Relaxed structures: Fm-3m AgBr(111) on P63mc CdS(10-10)

2 cells of AgBr(111) on 1 of CdS(10-10), with [1-10] along [1-210]; the film is strained by +2.2% and −3.8% in the plane and +1.4% along its normal. The learned potential PET-MAD placed the film on the substrate, for up to three pairs of terminations. DFT then relaxed up to 6 Å on each side of the interface, with the rest of the substrate held and the rest of the film rigid, and the same atoms of each slab alone.

The interface (14 Ag, 14 Br, 12 Cd and 12 S atoms), relaxed in r2SCAN+rVV10:
52
Lattice="4.1492 0 0 0 6.7608 0 0 0 57.6" pbc="T T F"
S 2.075 4.019 7.279
Cd 2.078 6.305 8.031
Cd 0 3.365 8.519
S 0.002 0.775 8.668
S 0 4.176 10.985
Cd 0 6.713 11.087
S 2.075 0.842 12.211
Cd 2.075 3.383 12.211
Cd 2.075 0.003 14.607
S 2.075 4.223 14.607
S 0 0.842 15.805
Cd 0 3.383 15.805
Cd 0 0.003 18.2
S 0 4.223 18.2
S 2.075 0.842 19.398
Cd 2.075 3.383 19.398
Cd 2.075 0.003 21.794
S 2.075 4.223 21.794
S 4.149 0.863 22.924
Cd 0 3.403 23.017
Cd 4.144 6.753 25.294
S 4.143 4.199 25.449
S 2.069 0.789 26.439
Cd 2.068 3.287 26.581
Ag 1.985 6.173 28.425
Br 2.079 3.713 29.307
Br 4.084 0.533 29.97
Ag 0.044 2.903 31.271
Ag 2.002 6.121 31.448
Br 4.072 4.995 33.007
Br 2.02 1.708 33.106
Ag 4.088 0.602 34.734
Ag 2.013 3.982 34.734
Br 4.088 2.855 36.415
Br 2.013 6.236 36.415
Ag 2.013 1.728 38.096
Ag 4.088 5.109 38.096
Br 4.088 0.602 39.776
Br 2.013 3.982 39.776
Ag 4.088 2.855 41.457
Ag 2.013 6.236 41.457
Br 2.013 1.728 43.138
Br 4.088 5.109 43.138
Ag 4.088 0.602 44.818
Ag 2.013 3.982 44.818
Br 2.014 6.28 46.447
Br 4.097 2.891 46.549
Ag 4.081 5.189 48.125
Ag 2.007 1.822 48.361
Br 4.078 0.622 49.801
Ag 4.061 3.132 50.119
Br 1.995 4.655 50.298

The strained slab of Fm-3m AgBr(111) alone (14 Ag and 14 Br atoms), relaxed in r2SCAN+rVV10:
28
Lattice="4.1492 0 0 0 6.7608 0 0 0 34.56" pbc="T T F"
Br 1.325 1.081 6.538
Ag 3.725 6.212 7.222
Br 2.404 4.104 7.649
Ag 4.132 2.178 8.673
Ag 1.724 6.197 9.229
Br 2.107 1.715 10.638
Br 4.078 5.062 10.929
Ag 4.073 0.572 12.477
Ag 1.999 3.953 12.477
Br 4.073 2.826 14.157
Br 1.999 6.206 14.157
Ag 1.999 1.699 15.838
Ag 4.073 5.079 15.838
Br 4.073 0.572 17.518
Br 1.999 3.953 17.518
Ag 4.073 2.826 19.199
Ag 1.999 6.206 19.199
Br 1.999 1.699 20.88
Br 4.073 5.079 20.88
Ag 4.073 0.572 22.56
Ag 1.999 3.953 22.56
Br 1.999 6.251 24.189
Br 4.082 2.862 24.291
Ag 4.067 5.16 25.867
Ag 1.992 1.793 26.103
Br 4.064 0.593 27.543
Ag 4.046 3.103 27.861
Br 1.98 4.625 28.041

The interface (14 Ag, 14 Br, 12 Cd and 12 S atoms), relaxed in r2SCAN+rVV10:
52
Lattice="4.1492 0 0 0 6.7608 0 0 0 57.6" pbc="T T F"
S 2.075 4.019 6.692
Cd 2.078 6.305 7.444
Cd 0 3.365 7.933
S 0.002 0.775 8.081
S 0 4.176 10.398
Cd 0 6.713 10.5
S 2.075 0.842 11.624
Cd 2.075 3.383 11.624
Cd 2.075 0.003 14.02
S 2.075 4.223 14.02
S 0 0.842 15.218
Cd 0 3.383 15.218
Cd 0 0.003 17.613
S 0 4.223 17.613
S 2.075 0.842 18.811
Cd 2.075 3.383 18.811
Cd 2.075 0.003 21.207
S 2.075 4.223 21.207
Cd 0.002 3.309 22.299
S 4.137 0.787 22.485
S 0.051 4.231 24.642
Cd 4.039 0.002 24.957
Cd 2.106 3.27 25.699
S 1.954 0.822 26.215
Br 2.974 4.398 27.985
Ag 1.826 0.247 28.631
Ag 0.899 3.044 29.232
Br 2.989 1.899 30.701
Br 0.906 5.532 30.801
Ag 2.948 4.349 32.318
Ag 0.874 0.975 32.498
Br 0.856 3.276 34.089
Br 2.931 6.657 34.089
Ag 2.931 2.149 35.77
Ag 0.856 5.53 35.77
Br 0.856 1.023 37.451
Br 2.931 4.403 37.451
Ag 0.856 3.276 39.131
Ag 2.931 6.657 39.131
Br 2.931 2.149 40.812
Br 0.856 5.53 40.812
Ag 0.856 1.023 42.493
Ag 2.931 4.403 42.493
Br 0.856 3.276 44.173
Br 2.931 6.657 44.173
Ag 2.931 2.048 45.906
Ag 0.855 5.728 45.864
Br 2.929 4.473 47.273
Br 0.849 1.166 47.891
Ag 0.857 3.512 49.124
Ag 2.956 6.36 49.391
Br 0.887 5.387 50.874

The strained slab of Fm-3m AgBr(111) alone (14 Ag and 14 Br atoms), relaxed in r2SCAN+rVV10:
28
Lattice="4.1492 0 0 0 6.7608 0 0 0 38.4" pbc="T T F"
Br 2.184 4.763 7.415
Ag 0.164 3.781 8.839
Ag 2.874 6.442 9.255
Br 3.085 2.014 10.498
Br 0.822 5.475 11.092
Ag 0.91 1.136 12.461
Ag 2.896 4.211 12.49
Br 0.841 3.286 14.2
Br 2.915 6.667 14.2
Ag 2.915 2.159 15.881
Ag 0.841 5.54 15.881
Br 0.841 1.032 17.561
Br 2.915 4.413 17.561
Ag 0.841 3.286 19.242
Ag 2.915 6.667 19.242
Br 2.915 2.159 20.923
Br 0.841 5.54 20.923
Ag 0.841 1.032 22.603
Ag 2.915 4.413 22.603
Br 0.841 3.286 24.284
Br 2.915 6.667 24.284
Ag 2.916 2.058 26.017
Ag 0.839 5.738 25.975
Br 2.913 4.483 27.383
Br 0.834 1.176 28.002
Ag 0.841 3.522 29.235
Ag 2.941 6.37 29.502
Br 0.872 5.397 30.984
